Relaxed crystal structures

BiF5 (I4/m), relaxed in r2SCAN+D4:
{"group": "I4/m", "cell": {"a": 6.378, "c": 4.268}, "sites": [["Bi", "2a", 0, 0, 0], ["F", "2b", 0, 0, 0.5], ["F", "8h", 0.0998, 0.2915, 0]]}

BiF5 (C2/c), relaxed in r2SCAN+D4:
{"group": "C2/c", "cell": {"a": 5.02, "b": 14.327, "c": 5.755, "beta": 124.82}, "sites": [["Bi", "4e", 0, 0.3878, 0.25], ["F", "4b", 0, 0.5, 0], ["F", "8f", 0.0138, 0.3002, 0.5188], ["F", "8f", 0.4722, 0.4052, 0.4824]]}

BiF5 (I4/mcm), relaxed in r2SCAN+D4:
{"group": "I4/mcm", "cell": {"a": 5.334, "c": 9.326}, "sites": [["Bi", "4a", 0, 0, 0.25], ["F", "4c", 0, 0, 0], ["F", "16l", 0.1696, 0.6696, 0.1448]]}

BiF5 (Immm), relaxed in r2SCAN+D4:
{"group": "Immm", "cell": {"a": 4.287, "b": 5.649, "c": 9.199}, "sites": [["Bi", "2a", 0, 0, 0], ["F", "2b", 0, 0.5, 0.5], ["F", "8l", 0, 0.2471, 0.1497]]}

BiF5 (P4/nbm), relaxed in r2SCAN+D4:
{"group": "P4/nbm", "origin": 2, "cell": {"a": 5.349, "c": 4.588}, "sites": [["Bi", "2a", 0.25, 0.25, 0], ["F", "2b", 0.25, 0.25, 0.5], ["F", "8m", 0.5809, 0.4191, 0.2134]]}

BiF5 (C2/c), relaxed in r2SCAN+D4:
{"group": "C2/c", "cell": {"a": 9.782, "b": 4.969, "c": 7.992, "beta": 114.92}, "sites": [["Bi", "4a", 0, 0, 0], ["F", "4e", 0, 0.1576, 0.25], ["F", "8f", 0.2, 0.8436, 0.1433], ["F", "8f", 0.0944, 0.3258, 0.9563]]}

BiF5 (C2221), relaxed in r2SCAN+D4:
{"group": "C222_1", "cell": {"a": 5.01, "b": 14.256, "c": 4.83}, "sites": [["Bi", "4b", 0, 0.8848, 0.25], ["F", "4a", 0.8523, 0, 0], ["F", "8c", 0.177, 0.8001, 0.5132], ["F", "8c", 0.3194, 0.9035, 0.0226]]}

BiF5 (P4bm), relaxed in r2SCAN+D4:
{"group": "P4bm", "cell": {"a": 6.337, "c": 4.601}, "sites": [["Bi", "2a", 0, 0, 0.05], ["F", "2a", 0, 0, 0.5895], ["F", "4c", 0.2817, 0.7817, 0.0066], ["F", "4c", 0.0781, 0.5781, 0.4976]]}

BiF5 (Pmmn), relaxed in r2SCAN+D4:
{"group": "Pmmn", "origin": 2, "cell": {"a": 3.645, "b": 6.966, "c": 6.894}, "sites": [["Bi", "2a", 0.25, 0.25, 0.0023], ["F", "2b", 0.25, 0.75, 0.8043], ["F", "4e", 0.25, 0.5485, 0.139], ["F", "4e", 0.25, 0.3506, 0.5312]]}

BiF5 (P4/nbm), relaxed in r2SCAN+rVV10:
{"group": "P4/nbm", "origin": 2, "cell": {"a": 5.34, "c": 4.569}, "sites": [["Bi", "2a", 0.25, 0.25, 0], ["F", "2b", 0.25, 0.25, 0.5], ["F", "8m", 0.5815, 0.4185, 0.214]]}
